Relaxed structures from a DFT study of CH3NH2 adsorbed on Si-terminated ZrSi2(021) (axes c < a < b)

They can include metastable forms and reference structures, such as a clean host or a free molecule. Learned potentials proposed many of the starting structures, and made any amorphous part.

A slab (CH5NSi36Zr18), relaxed in rev-vdW-DF2 with the first 30 atoms held:
61
Lattice="9.9472 0 0 -3.7619 9.2084 0 0 0 25" pbc="T T F"
Si 2.498 0.55 6
Si 4.559 3.619 6
Si 6.621 6.689 6
Si 7.399 1.712 6.352
Si -0.487 4.781 6.352
Si 1.575 7.851 6.352
Zr 9.669 0.187 7.045
Zr 1.783 3.256 7.045
Zr 3.845 6.326 7.045
Zr 4.782 1.242 7.301
Zr 6.844 4.311 7.301
Zr -1.041 7.381 7.301
Si -0.833 2.787 7.994
Si 1.229 5.856 7.994
Si 3.291 8.926 7.994
Si 2.007 0.879 8.345
Si 4.068 3.949 8.345
Si 6.13 7.018 8.345
Si 5.917 2.707 9.291
Si -1.969 5.777 9.291
Si 0.093 8.846 9.291
Si 8.756 0.8 9.642
Si 0.871 3.869 9.642
Si 2.932 6.939 9.642
Zr 3.141 2.345 10.335
Zr 5.202 5.414 10.335
Zr -2.683 8.484 10.335
Zr 6.14 0.33 10.591
Zr 8.202 3.4 10.591
Zr 0.316 6.469 10.591
Si 0.511 1.877 11.276
Si 2.572 4.957 11.305
Si 4.641 8.026 11.277
Si 5.397 3.054 11.647
Si -2.471 6.126 11.656
Si -0.421 9.18 11.656
Si 7.222 1.83 12.584
Si -0.628 4.898 12.602
Si 1.411 7.941 12.603
Si 2.238 2.94 12.991
Si 4.314 6.023 13.002
Si -3.55 9.068 13.028
Zr 4.554 1.397 13.607
Zr 6.613 4.461 13.601
Zr -1.249 7.519 13.654
Zr -0.403 2.482 13.855
Zr 3.735 8.643 13.853
Zr 1.688 5.555 14.066
Si 3.954 4.015 14.409
Si 1.826 1.034 14.546
Si 5.931 7.138 14.543
Si 7.017 1.968 14.921
Si -0.939 5.01 14.921
Si 1.191 8.167 14.927
N 1.864 5.323 16.499
H 1.815 4.306 16.635
H 3.937 5.464 16.886
H 0.983 5.697 16.87
H 3.02 6.961 17.162
C 2.997 5.871 17.283
H 2.912 5.621 18.352

A slab (CH5NSi36Zr18), relaxed in rev-vdW-DF2 with the first 30 atoms held:
61
Lattice="9.9472 0 0 -3.7619 9.2084 0 0 0 25" pbc="T T F"
Si 2.498 0.55 6
Si 4.559 3.619 6
Si 6.621 6.689 6
Si 7.399 1.712 6.352
Si -0.487 4.781 6.352
Si 1.575 7.851 6.352
Zr 9.669 0.187 7.045
Zr 1.783 3.256 7.045
Zr 3.845 6.326 7.045
Zr 4.782 1.242 7.301
Zr 6.844 4.311 7.301
Zr -1.041 7.381 7.301
Si -0.833 2.787 7.994
Si 1.229 5.856 7.994
Si 3.291 8.926 7.994
Si 2.007 0.879 8.345
Si 4.068 3.949 8.345
Si 6.13 7.018 8.345
Si 5.917 2.707 9.291
Si -1.969 5.777 9.291
Si 0.093 8.846 9.291
Si 8.756 0.8 9.642
Si 0.871 3.869 9.642
Si 2.932 6.939 9.642
Zr 3.141 2.345 10.335
Zr 5.202 5.414 10.335
Zr -2.683 8.484 10.335
Zr 6.14 0.33 10.591
Zr 8.202 3.4 10.591
Zr 0.316 6.469 10.591
Si 0.498 1.875 11.274
Si 2.575 4.947 11.274
Si 4.634 8.032 11.277
Si 5.429 3.039 11.637
Si -2.479 6.13 11.659
Si -0.432 9.183 11.654
Si 7.232 1.829 12.611
Si -0.653 4.894 12.573
Si 1.405 7.965 12.571
Si 2.218 2.895 12.997
Si 4.342 6.087 13.002
Si -3.547 9.072 13.039
Zr 4.565 1.359 13.595
Zr 6.64 4.476 13.625
Zr -1.263 7.531 13.646
Zr 1.656 5.574 13.765
Zr -0.391 2.49 13.861
Zr 3.734 8.64 13.861
Si 3.952 4.009 14.316
Si 1.843 1.007 14.56
Si 5.945 7.134 14.563
Si -0.83 5.04 14.911
Si 1.205 8.083 14.907
Si 7.001 1.981 14.957
H 2.895 3.098 16.341
N 3.675 3.776 16.267
H 4.521 3.284 16.596
H 2.463 5.434 16.785
H 4.22 5.716 16.918
C 3.418 4.987 17.096
H 3.369 4.721 18.161

A slab (CH5NSi36Zr18), relaxed in rev-vdW-DF2 with the first 30 atoms held:
61
Lattice="9.9472 0 0 -3.7619 9.2084 0 0 0 25" pbc="T T F"
Si 2.498 0.55 6
Si 4.559 3.619 6
Si 6.621 6.689 6
Si 7.399 1.712 6.352
Si -0.487 4.781 6.352
Si 1.575 7.851 6.352
Zr 9.669 0.187 7.045
Zr 1.783 3.256 7.045
Zr 3.845 6.326 7.045
Zr 4.782 1.242 7.301
Zr 6.844 4.311 7.301
Zr -1.041 7.381 7.301
Si -0.833 2.787 7.994
Si 1.229 5.856 7.994
Si 3.291 8.926 7.994
Si 2.007 0.879 8.345
Si 4.068 3.949 8.345
Si 6.13 7.018 8.345
Si 5.917 2.707 9.291
Si -1.969 5.777 9.291
Si 0.093 8.846 9.291
Si 8.756 0.8 9.642
Si 0.871 3.869 9.642
Si 2.932 6.939 9.642
Zr 3.141 2.345 10.335
Zr 5.202 5.414 10.335
Zr -2.683 8.484 10.335
Zr 6.14 0.33 10.591
Zr 8.202 3.4 10.591
Zr 0.316 6.469 10.591
Si 0.513 1.883 11.249
Si 2.576 4.965 11.274
Si 4.624 8.016 11.274
Si -0.394 9.173 11.646
Si 5.403 3.062 11.662
Si -2.491 6.118 11.662
Si 7.228 1.823 12.571
Si -0.655 4.897 12.571
Si 1.417 7.957 12.604
Si 2.283 2.99 13.003
Si 4.339 5.994 13.042
Si -3.605 9.033 13.004
Zr 4.597 1.396 13.63
Zr -1.254 7.494 13.63
Zr -0.409 2.502 13.716
Zr 6.623 4.459 13.65
Zr 1.675 5.55 13.86
Zr 3.743 8.628 13.86
Si 1.927 0.933 14.302
Si 3.886 4.049 14.567
Si 5.969 7.149 14.566
Si 7.071 1.971 14.913
Si -0.851 4.986 14.913
Si 1.208 8.098 14.945
N 1.45 1.253 16.213
H 0.488 0.894 16.336
H 1.411 2.278 16.336
H 3.36 1.055 17.095
H -1.39 8.776 17.094
C 2.349 0.654 17.243
H 1.986 0.896 18.251

A slab (CH5NSi36Zr18), relaxed in rev-vdW-DF2 with the first 30 atoms held:
61
Lattice="9.9472 0 0 -3.7619 9.2084 0 0 0 25" pbc="T T F"
Si 2.498 0.55 6
Si 4.559 3.619 6
Si 6.621 6.689 6
Si 7.399 1.712 6.352
Si -0.487 4.781 6.352
Si 1.575 7.851 6.352
Zr 9.669 0.187 7.045
Zr 1.783 3.256 7.045
Zr 3.845 6.326 7.045
Zr 4.782 1.242 7.301
Zr 6.844 4.311 7.301
Zr -1.041 7.381 7.301
Si -0.833 2.787 7.994
Si 1.229 5.856 7.994
Si 3.291 8.926 7.994
Si 2.007 0.879 8.345
Si 4.068 3.949 8.345
Si 6.13 7.018 8.345
Si 5.917 2.707 9.291
Si -1.969 5.777 9.291
Si 0.093 8.846 9.291
Si 8.756 0.8 9.642
Si 0.871 3.869 9.642
Si 2.932 6.939 9.642
Zr 3.141 2.345 10.335
Zr 5.202 5.414 10.335
Zr -2.683 8.484 10.335
Zr 6.14 0.33 10.591
Zr 8.202 3.4 10.591
Zr 0.316 6.469 10.591
Si 0.511 1.877 11.277
Si 2.57 4.956 11.306
Si 4.641 8.025 11.277
Si 5.4 3.054 11.647
Si -2.472 6.126 11.657
Si -0.42 9.18 11.657
Si 7.225 1.829 12.584
Si -0.629 4.896 12.597
Si 1.415 7.939 12.597
Si 2.242 2.941 12.999
Si 4.311 6.021 12.999
Si -3.551 9.067 13.03
Zr 4.558 1.396 13.604
Zr 6.617 4.461 13.604
Zr -1.248 7.52 13.653
Zr -0.401 2.482 13.858
Zr 3.736 8.641 13.858
Zr 1.673 5.558 14.073
Si 3.964 4.019 14.411
Si 1.826 1.027 14.548
Si 5.925 7.13 14.548
Si 7.017 1.968 14.921
Si -0.927 5.012 14.918
Si 1.195 8.171 14.918
N 2.001 5.341 16.503
H 2.07 4.322 16.615
H 2.965 5.68 16.613
H 0.138 5.502 17.488
H 1.108 6.991 17.477
C 1.157 5.899 17.585
H 1.552 5.648 18.581
